Relaxed structures: amorphous Fe60P24Nb10Si6

A learned potential made each cell by melting and quenching, and DFT then relaxed it at 0 K.

A cell of the glass, with its volume free (60 Fe, 10 Nb, 24 P and 6 Si atoms), relaxed in r2SCAN:
100
Lattice="10.749 0 0 0 10.749 0 0 0 10.749" pbc="T T T"
Fe 6.187 1.794 0.329
Nb 3.633 6.579 0.388
Si 0.851 0.901 0.47
Fe 5.786 8.378 0.45
Fe 9.412 4.439 0.59
Fe 5.802 4.65 0.676
Fe 0.925 5.769 0.654
Fe 7.327 10.456 0.697
Fe 2.764 9.873 1.044
Si 5.014 10.578 1.023
Fe 0.84 3.092 1.14
Fe 8.703 1.958 1.215
Fe 0.224 9.608 1.323
Fe 4.211 2.842 1.39
P 1.834 7.855 1.618
Fe 8.66 8.558 1.64
P 2.561 4.469 1.671
P 8.852 6.377 1.888
P 5.601 6.744 1.937
P 6.916 3.097 2.062
Fe 2.46 1.265 2.197
Si 8.918 10.688 2.309
Fe 10.396 5.114 2.72
Fe 7.114 5.211 2.698
P 9.883 3.035 2.762
Fe 10.649 7.551 2.799
Fe 6.225 1.13 2.92
Fe 0.158 1.013 3.031
Nb 6.503 9.077 2.95
Fe 3.746 7.978 3.087
Fe 2.013 6.267 3.215
Nb 4.379 4.913 3.337
Fe 1.6 9.508 3.283
Fe 4.109 10.447 3.302
P 4.221 2.081 3.583
Nb 1.428 3.441 3.822
Fe 8.702 1.633 4.06
Fe 5.837 6.977 4.167
Fe 8.548 7.063 4.165
Fe 9.22 9.551 4.297
Fe 6.424 3.194 4.426
P 7.199 0.046 4.617
Fe 2.361 1.124 4.639
Fe 9.248 4.108 4.826
Si 0.133 5.902 4.756
P 7.1 5.391 4.948
P 5.034 8.85 5.04
Si 0.509 10.565 5.059
P 2.603 5.193 5.247
Fe 0.374 8.181 5.244
Fe 3.741 3.216 5.341
Fe 2.82 9.556 5.321
Fe 3.485 7.203 5.59
Nb 4.989 0.626 5.933
Fe 10.561 1.889 5.963
Fe 4.948 5.258 6.052
P 8.766 8.353 6.139
P 8.303 2.449 6.16
Fe 9.214 6.058 6.442
P 1.981 2.633 6.451
Fe 0.422 4.272 6.496
P 5.484 3.049 6.59
Fe 7.275 4.274 6.811
Nb 6.486 7.292 6.814
Nb 8.157 0.068 6.897
Fe 1.212 6.498 6.867
Fe 1.854 0.518 6.981
Fe 10.469 9.673 7.089
Fe 4.578 9.005 7.226
Fe 2.861 4.606 7.482
Fe 2.014 8.788 7.48
P 10.524 0.977 8.023
Fe 3.799 2.402 7.969
Fe 9.38 3.628 7.962
Fe 3.503 6.967 8.07
P 3.73 0.141 8.177
Fe 6.432 2.01 8.286
Fe 8.668 7.944 8.349
P 7.894 5.723 8.4
P 0.106 7.962 8.51
Nb 5.39 5.137 8.664
Fe 10.176 5.781 8.8
Fe 1.596 2.244 9.001
Nb 6.303 10.103 8.963
P 5.3 7.642 9.128
Si 1.789 5.929 9.18
Fe 1.49 10.435 9.323
Fe 3.741 9.228 9.717
P 7.936 1.263 9.758
Fe 7.598 3.644 9.786
P 0.384 4.025 9.776
Nb 9.589 10.126 9.836
Fe 10.043 2.096 9.861
P 4.905 3.031 9.859
Fe 2.869 4.035 10.096
Fe 1.59 8.167 10.133
P 7.801 8.498 10.291
Fe 3.418 1.188 10.399
Fe 7.692 6.182 10.66
Fe 10.012 7.372 10.704

A cell of the glass, with its volume free (60 Fe, 10 Nb, 24 P and 6 Si atoms), relaxed in r2SCAN:
100
Lattice="10.7401 0 0 0 10.7401 0 0 0 10.7401" pbc="T T T"
P 4.694 6.341 0.135
Nb 3.434 4.079 0.189
Fe 8.535 5.739 0.216
Si 5.297 2.375 0.327
Nb 7.857 2.69 0.345
P 6.514 9.29 0.331
Fe 6.155 4.698 0.447
Fe 10.122 4.032 0.704
P 1.232 5.259 0.802
Fe 3.988 8.533 0.837
Fe 10.324 9.449 0.917
P 1.831 1.67 0.988
P 9.875 7.274 1.246
Fe 8.187 10.521 1.439
Fe 1.337 7.51 1.474
Fe 6.087 0.736 1.634
Fe 10.298 1.328 1.574
Fe 6.295 6.916 1.827
Fe 3.765 1.795 2.115
Fe 3.661 6.341 2.141
Nb 1.772 10.136 2.127
Fe 1.516 3.465 2.27
Si 7.788 4.775 2.269
P 4.232 10.284 2.326
Fe 5.934 3.231 2.525
Fe 6.135 9.253 2.536
P 3.825 4.11 2.647
Fe 8.544 8.258 2.806
P 9.978 3.126 2.893
Fe 7.953 1.828 2.974
Nb 10.43 5.605 2.989
P 9.927 10.331 3.108
P 2.057 7.122 3.55
Fe 0.257 8.407 3.578
Si 1.291 1.503 3.71
Fe 4.221 8.122 3.735
Fe 5.551 5.312 3.848
Fe 5.58 1.014 3.949
Fe 7.725 10.382 4.02
Fe 3.274 0.257 4.206
Fe 7.789 6.119 4.191
P 6.541 7.925 4.166
Fe 3.273 2.68 4.283
Fe 2.764 5.125 4.367
Fe 8.451 3.721 4.454
Fe 9.828 1.374 4.736
P 6.187 3.139 4.843
P 9.654 7.173 4.776
Fe 0.534 3.576 4.865
Fe 0.702 10.267 5.162
Fe 2.215 8.425 5.462
Fe 1.067 6.296 5.594
Fe 5.53 6.807 5.808
Fe 7.588 1.559 5.924
Nb 5.961 9.796 5.961
Fe 1.838 1.469 6.091
Fe 4.741 1.819 6.116
P 2.484 3.643 6.113
Fe 4.616 4.347 6.131
Fe 9.589 5.363 6.107
P 8.734 10.182 6.09
Fe 7.906 7.664 6.181
P 3.279 10.266 6.176
P 3.353 6.431 6.306
Si 9.442 3.001 6.523
Nb 7.173 4.711 6.64
Nb 10.419 8.311 6.887
Fe 4.108 8.421 7.173
Fe 10.195 0.648 7.444
Fe 0.726 3.614 7.501
P 6.32 0.755 7.728
P 6.327 7.619 7.741
P 0.115 5.925 7.864
Fe 1.758 9.881 7.894
Fe 4.06 0.498 7.993
Fe 2.003 7.235 8.001
Fe 3.239 3.115 8.127
Fe 8.013 9.383 8.211
Fe 8.173 2.093 8.339
Si 1.769 1.418 8.395
Nb 4.581 5.821 8.436
Fe 8.569 6.608 8.4
Nb 5.614 3.005 8.651
Fe 9.526 4.231 8.829
Si 2.107 4.973 8.831
Fe 5.558 9.382 8.973
P 10.381 9.456 9.104
P 7.301 4.759 9.193
P 3.403 8.714 9.24
Fe 10.662 7.217 9.803
Fe 8.942 0.265 9.918
P 9.953 2.253 9.885
Fe 6.608 7.145 9.938
Fe 6.537 0.609 9.958
Fe 1.238 3.038 10.034
Fe 0.69 0.484 10.142
Fe 1.587 9.04 10.331
Nb 3.57 0.426 10.43
Fe 2.568 6.708 10.363
Fe 8.525 8.403 10.455

A cell of the glass, with its volume free (60 Fe, 10 Nb, 24 P and 6 Si atoms), relaxed in r2SCAN:
100
Lattice="10.7545 0 0 0 10.7545 0 0 0 10.7545" pbc="T T T"
Fe 9.149 5.814 0.114
Nb 10.621 10.048 0.15
P 4.556 0.827 0.276
Fe 0.035 4.052 0.339
P 8.236 0.572 0.437
Fe 6.209 9.857 0.388
Nb 1.683 1.77 0.468
Fe 6.589 4.745 0.545
Si 1.593 5.959 0.635
Fe 7.025 7.309 1.022
Fe 4.461 2.962 1.051
Fe 8.513 3.088 1.059
Fe 4.082 5.364 1.209
P 9.692 7.893 1.191
Fe 4.566 8.099 1.204
Fe 3.201 10.107 1.274
Fe 1.504 8.247 1.727
Fe 8.248 9.507 1.804
Fe 9.76 1 1.978
Fe 1.989 4.034 2.203
P 7.97 5.427 2.171
P 1.118 10.749 2.213
P 10.669 2.999 2.276
Nb 6.638 0.969 2.423
Nb 10.478 5.87 2.441
P 3.175 7.003 2.52
Fe 6.471 3.667 2.683
Si 6.226 8.821 2.795
Fe 5.74 6.268 2.995
Fe 2.608 1.794 3.062
P 4.282 0.145 3.243
Si 4.145 3.902 3.163
Nb 10.357 9.025 3.348
Fe 8.127 7.413 3.398
P 8.602 0.05 3.695
Fe 8.77 2.475 3.697
Fe 4.024 8.657 3.843
P 1.428 5.288 4.158
Fe 5.174 2.088 4.339
Fe 8.289 4.833 4.331
Fe 1.669 7.568 4.299
Fe 1.848 10.097 4.316
Fe 3.604 6.072 4.539
Fe 0.01 3.532 4.551
Fe 5.792 10.101 4.731
Fe 5.465 4.646 4.897
Fe 10.33 6.47 4.931
P 1.261 1.504 5.121
P 7.058 3.144 5.247
Fe 3.487 0.717 5.317
Fe 5.986 7.552 5.279
Fe 8.379 9.065 5.31
Fe 7.535 0.99 5.377
Nb 2.705 3.534 5.366
Fe 10.13 0.263 5.465
P 8.154 6.727 5.555
P 0.39 8.892 5.806
P 3.709 7.878 6.003
Si 5.453 0.846 6.491
Fe 9.082 3.03 6.455
Si 0.353 4.697 6.634
Fe 4.872 2.985 6.811
P 4.428 5.202 6.774
Fe 2.396 6.134 6.786
Fe 1.582 10.622 6.887
Nb 7.04 4.963 7.012
Fe 6.923 9.928 7.003
Fe 4.102 9.755 7.132
P 8.83 0.801 7.248
Fe 0.563 2.329 7.173
Fe 0.15 7.025 7.157
Si 3.045 1.561 7.445
Fe 7.703 7.707 7.484
Fe 6.929 2.109 7.878
Fe 2.643 3.951 7.909
Fe 5.118 7.131 7.933
Fe 2.187 8.306 8.004
Nb 10.004 9.4 7.985
Fe 9.563 4.545 8.49
P 9.375 6.855 8.743
Fe 5.39 0.344 8.856
P 0.743 0.508 8.892
Fe 0.956 5.623 8.981
P 6.47 8.853 8.994
Fe 7.85 10.636 9.146
P 0.867 3.318 9.183
Nb 5.097 4.423 9.171
Fe 2.86 0.001 9.347
Nb 9.493 1.981 9.45
Fe 3.923 2.247 9.425
P 7.618 3.831 9.354
Fe 7.232 6.231 9.372
Fe 3.108 6.502 9.57
Fe 4.339 8.82 9.598
Fe 0.361 7.667 9.971
Fe 8.446 8.416 10.104
Fe 2.64 4.109 10.398
P 5.233 6.626 10.379
P 2.247 8.75 10.366
Fe 6.573 2.061 10.511

A cell of the glass, with its volume free (60 Fe, 10 Nb, 24 P and 6 Si atoms), relaxed in r2SCAN:
100
Lattice="10.7676 0 0 0 10.7676 0 0 0 10.7676" pbc="T T T"
P 10.706 5.54 0.198
Fe 2.014 4.593 0.338
Si 9.139 2.2 0.399
Fe 4.241 5.979 0.412
Si 4.243 3.497 0.541
Fe 2.845 1.631 0.703
Fe 6.66 2.483 0.702
P 6.585 5.216 0.754
Fe 1.601 10.202 0.801
Nb 5.808 10.244 0.802
P 7.908 8.801 0.912
Fe 3.589 8.451 1.245
Fe 8.644 0.126 1.298
Fe 6.111 7.486 1.428
Fe 10.33 3.836 1.596
Fe 0.11 1.054 1.735
P 1.585 3.001 1.981
P 3.67 10.485 2.028
Fe 4.764 1.96 2.248
Fe 7.93 4.073 2.171
Fe 0.287 6.383 2.196
P 1.502 8.351 2.25
Fe 8.469 6.486 2.258
Fe 9.846 8.639 2.343
Fe 3.199 4.707 2.397
Si 6.944 0.94 2.602
P 4.232 6.907 2.604
Fe 5.821 5.177 2.842
Fe 8.997 2.095 3.044
Fe 2.401 1.12 3.139
Fe 7.33 9.235 3.169
P 9.216 10.612 3.448
P 9.736 4.421 3.598
Fe 0.698 10.129 3.612
Fe 5.15 0.039 3.811
Fe 6.607 2.872 3.85
P 4.484 3.642 3.841
P 1.736 5.714 3.919
Fe 0.526 2.589 3.993
Fe 6.13 7.183 4.125
Nb 3.251 8.861 4.159
Fe 0.268 7.555 4.283
Fe 3.881 5.916 4.54
Si 8.518 7.476 4.518
Fe 7.826 5.203 4.741
Fe 7.523 0.743 4.94
Fe 2.486 3.713 4.872
Fe 10.181 0.86 5.185
Fe 4.755 1.952 5.329
Fe 9.003 3.04 5.373
Fe 6.234 9.324 5.371
Fe 0.341 4.86 5.475
Nb 2.092 0.612 5.574
Fe 5.656 4.679 5.566
Fe 9.041 9.467 5.589
Fe 2.032 6.74 6.01
P 4.483 7.503 5.964
Fe 0.73 9.112 5.991
P 4.401 10.514 6.036
P 6.899 2.685 6.151
Fe 9.913 6.835 6.499
P 3.12 2.68 6.75
Nb 6.944 7.224 6.831
P 9.655 4.328 7.087
Fe 2.989 9.011 7.144
P 0.045 0.111 7.219
Fe 3.107 4.888 7.201
Fe 6.141 0.813 7.252
Fe 8.718 0.916 7.254
Nb 0.801 2.557 7.337
P 7.409 9.703 7.417
Fe 5.129 3.099 7.613
Fe 7.489 4.538 7.556
P 5.356 5.354 7.764
P 1.074 7.715 7.854
Fe 3.569 0.824 7.972
Fe 4.205 7.224 8.264
Nb 9.608 8.888 8.288
Fe 5.298 9.67 8.441
Nb 0.557 5.359 8.57
Fe 9.392 2.753 8.701
P 8.469 6.607 8.699
Si 7.104 2.486 8.837
Fe 1.358 9.775 8.788
Fe 2.956 3.244 9.153
P 2.841 5.715 9.315
Fe 10.422 0.702 9.548
Fe 7.139 8.487 9.547
P 1.951 1.07 9.555
Fe 6.303 6.342 9.602
Nb 7.753 0.21 9.696
Fe 5.714 4.072 9.711
Fe 5.04 1.513 9.798
Fe 3.455 10.015 9.965
Nb 8.558 4.594 10.21
P 4.895 8.179 10.231
Fe 0.623 2.816 10.326
Nb 1.507 7.584 10.477
Fe 9.318 7.322 10.729
Si 10.24 9.496 10.744
